Relaxed structures from a DFT study of gaseous GaF3(py); name: trifluoro(pyridine)gallium

They can include metastable forms and fragments. An ion may have rearranged or come apart. Learned potentials proposed many of the starting structures.

The neutral form of GaF3(py) (5 C, 3 F, 1 Ga, 5 H and 1 N atoms, singlet), relaxed in ωB97X-D3(BJ):
15
pbc="F F F"
Ga -1.113 2.303 0.068
F 0.077 3.391 -0.642
F -1.337 2.494 1.811
F -2.53 2.009 -0.945
C 0.488 0.068 1.061
C 1.119 -1.169 1.055
C 0.976 -1.989 -0.065
C 0.205 -1.547 -1.14
C -0.395 -0.297 -1.061
N -0.244 0.483 0.018
H 0.544 0.756 1.908
H 1.71 -1.482 1.919
H 1.46 -2.969 -0.098
H 0.064 -2.161 -2.032
H -1.024 0.108 -1.858

The cation of GaF3(py) (5 C, 3 F, 1 Ga, 5 H and 1 N atoms, charge +1, doublet), relaxed in ωB97X-D3(BJ):
15
pbc="F F F"
Ga 0.059 1.17 -3.48
F -1.114 1.37 -2.2
F 1.389 0.244 -2.849
F -0.104 1.786 -5.065
C 0.992 -0.548 0.123
C 1.096 -1.076 1.417
C 0.054 -0.854 2.322
C -1.076 -0.117 1.954
C -1.152 0.399 0.655
N -0.114 0.119 -0.092
H 1.726 -0.646 -0.684
H 1.989 -1.647 1.682
H 0.125 -1.261 3.335
H -1.902 0.07 2.646
H -1.971 0.991 0.236

The anion of GaF3(py) (5 C, 3 F, 1 Ga, 5 H and 1 N atoms, charge -1, doublet), relaxed in ωB97X-D3(BJ):
15
pbc="F F F"
Ga -2.199 0.982 0.557
F -3.338 -0.346 0.956
F -2.753 1.961 -0.841
F -2.074 2.061 1.985
C 0.352 0.828 -0.793
C 1.592 0.325 -1.081
C 2.051 -0.885 -0.478
C 1.14 -1.527 0.415
C -0.089 -0.985 0.673
N -0.52 0.204 0.093
H -0.025 1.743 -1.254
H 2.223 0.871 -1.79
H 3.038 -1.3 -0.694
H 1.407 -2.468 0.907
H -0.805 -1.463 1.347

The neutral form of GaF2(py) (5 C, 2 F, 1 Ga, 5 H and 1 N atoms, doublet), relaxed in ωB97X-D3(BJ):
14
pbc="F F F"
Ga -2.267 -1.741 0.102
F -2.896 -0.996 1.611
F -2.958 -1.073 -1.416
C -0.006 -0.242 -1.153
C 1.132 0.551 -1.246
C 1.717 1.02 -0.069
C 1.141 0.687 1.158
C 0.004 -0.112 1.165
N -0.54 -0.566 0.03
H -0.531 -0.626 -2.032
H 1.544 0.799 -2.226
H 2.612 1.647 -0.108
H 1.562 1.045 2.1
H -0.514 -0.395 2.085

The cation of GaF2(py) (5 C, 2 F, 1 Ga, 5 H and 1 N atoms, charge +1, singlet), relaxed in ωB97X-D3(BJ):
14
pbc="F F F"
Ga -2.355 -1.205 0.035
F -2.955 -1.422 1.624
F -2.929 -1.581 -1.534
C -0.059 -0.058 -1.178
C 1.172 0.572 -1.226
C 1.8 0.92 -0.027
C 1.179 0.628 1.191
C -0.053 -0.001 1.179
N -0.649 -0.333 0.009
H -0.604 -0.356 -2.077
H 1.63 0.787 -2.194
H 2.774 1.419 -0.041
H 1.644 0.884 2.145
H -0.595 -0.254 2.094

The anion of GaF2(py) (5 C, 2 F, 1 Ga, 5 H and 1 N atoms, charge -1, singlet), relaxed in ωB97X-D3(BJ):
14
pbc="F F F"
Ga -3.89 -0.664 1.872
F -2.474 -1.859 1.498
F -3.033 0.853 1.154
C 0.86 1.581 -0.713
C -0.175 0.868 -0.105
C -0.005 -0.503 0.107
C 1.196 -1.084 -0.305
C 2.167 -0.278 -0.903
N 2.015 1.033 -1.111
H 0.756 2.659 -0.891
H -1.111 1.341 0.21
H -0.806 -1.082 0.586
H 1.381 -2.153 -0.164
H 3.119 -0.711 -1.236
